Relaxed crystal structures

CoSc7Cl12 (R-3), relaxed in r2SCAN:
{"group": "R-3", "cell": {"a": 13.236, "c": 9.245}, "sites": [["Co", "3a", 0, 0, 0], ["Sc", "3b", 0, 0, 0.5], ["Sc", "18f", 0.0433, 0.1656, 0.8555], ["Cl", "18f", 0.0215, 0.5853, 0.656], ["Cl", "18f", 0.047, 0.1699, 0.3379]]}

CoSc7I12 (R-3), relaxed in r2SCAN:
{"group": "R-3", "cell": {"a": 15.047, "c": 10.337}, "sites": [["Co", "3a", 0, 0, 0], ["Sc", "3b", 0, 0, 0.5], ["Sc", "18f", 0.0419, 0.1492, 0.8692], ["I", "18f", 0.0254, 0.588, 0.6614], ["I", "18f", 0.0507, 0.1747, 0.3348]]}

La7CoI12 (P-1), relaxed in r2SCAN:
{"group": "P-1", "cell": {"a": 10.059, "b": 10.148, "c": 17.569, "alpha": 93.77, "beta": 93.66, "gamma": 107.18}, "sites": [["La", "2i", 0.0192, 0.7449, 0.0533], ["La", "2i", 0.0461, 0.1149, 0.1459], ["La", "2i", 0.2242, 0.4151, 0.5125], ["La", "2i", 0.2369, 0.2358, 0.7619], ["La", "2i", 0.2913, 0.0892, 0.9822], ["La", "2i", 0.4492, 0.3732, 0.3428], ["La", "2i", 0.4731, 0.7561, 0.4474], ["Co", "1a", 0, 0, 0], ["Co", "1h", 0.5, 0.5, 0.5], ["I", "2i", 0.0377, 0.4299, 0.1138], ["I", "2i", 0.0953, 0.8496, 0.2386], ["I", "2i", 0.1134, 0.2674, 0.3387], ["I", "2i", 0.1413, 0.6896, 0.4662], ["I", "2i", 0.1933, 0.1116, 0.5815], ["I", "2i", 0.2219, 0.526, 0.6952], ["I", "2i", 0.2804, 0.9485, 0.8034], ["I", "2i", 0.3186, 0.4036, 0.9265], ["I", "2i", 0.3555, 0.8115, 0.0385], ["I", "2i", 0.3879, 0.2334, 0.1576], ["I", "2i", 0.4292, 0.655, 0.2628], ["I", "2i", 0.4607, 0.0681, 0.3861]]}

Na3ScCl6 (R-3), relaxed in r2SCAN:
{"group": "R-3", "cell": {"a": 11.4, "c": 13.548}, "sites": [["Sc", "3a", 0, 0, 0], ["Sc", "3b", 0, 0, 0.5], ["Na", "18f", 0.0511, 0.2721, 0.2006], ["Cl", "18f", 0.0196, 0.1916, 0.3976], ["Cl", "18f", 0.1887, 0.1591, 0.1091]]}

K3IrCl6 (R-3), relaxed in r2SCAN:
{"group": "R-3", "cell": {"a": 11.93, "c": 14.654}, "sites": [["Ir", "3a", 0, 0, 0], ["Ir", "3b", 0, 0, 0.5], ["K", "18f", 0.0514, 0.2711, 0.2081], ["Cl", "18f", 0.0035, 0.1642, 0.4069], ["Cl", "18f", 0.1768, 0.142, 0.0932]]}

Ca7SCl12 (R-3), relaxed in r2SCAN:
{"group": "R-3", "cell": {"a": 14.289, "c": 9.899}, "sites": [["S", "3a", 0, 0, 0], ["Ca", "3b", 0, 0, 0.5], ["Ca", "18f", 0.0393, 0.1814, 0.8323], ["Cl", "18f", 0.0308, 0.5826, 0.6549], ["Cl", "18f", 0.0384, 0.1643, 0.3265]]}

TlCa6Cl13 (R-3), relaxed in r2SCAN:
{"group": "R-3", "cell": {"a": 14.291, "c": 10.645}, "sites": [["Cl", "3a", 0, 0, 0], ["Tl", "3b", 0, 0, 0.5], ["Ca", "18f", 0.0363, 0.1894, 0.8309], ["Cl", "18f", 0.0319, 0.5756, 0.6559], ["Cl", "18f", 0.0357, 0.1702, 0.2869]]}

Ca6HgSI6Cl6 (R-3), relaxed in r2SCAN:
{"group": "R-3", "cell": {"a": 14.779, "c": 10.34}, "sites": [["S", "3a", 0, 0, 0], ["Hg", "3b", 0, 0, 0.5], ["Ca", "18f", 0.0393, 0.1862, 0.8453], ["Cl", "18f", 0.0314, 0.5826, 0.6486], ["I", "18f", 0.0434, 0.1865, 0.3353]]}

Ca6HgSI6Br6 (R-3), relaxed in r2SCAN:
{"group": "R-3", "cell": {"a": 15.2, "c": 10.514}, "sites": [["S", "3a", 0, 0, 0], ["Hg", "3b", 0, 0, 0.5], ["Ca", "18f", 0.0436, 0.1804, 0.8426], ["Br", "18f", 0.0291, 0.5858, 0.6544], ["I", "18f", 0.047, 0.1827, 0.3355]]}

Ca6PbSBr6Cl6 (R-3), relaxed in r2SCAN:
{"group": "R-3", "cell": {"a": 14.387, "c": 10.332}, "sites": [["S", "3a", 0, 0, 0], ["Pb", "3b", 0, 0, 0.5], ["Ca", "18f", 0.039, 0.1845, 0.8419], ["Cl", "18f", 0.0284, 0.5811, 0.6521], ["Br", "18f", 0.0427, 0.181, 0.3173]]}
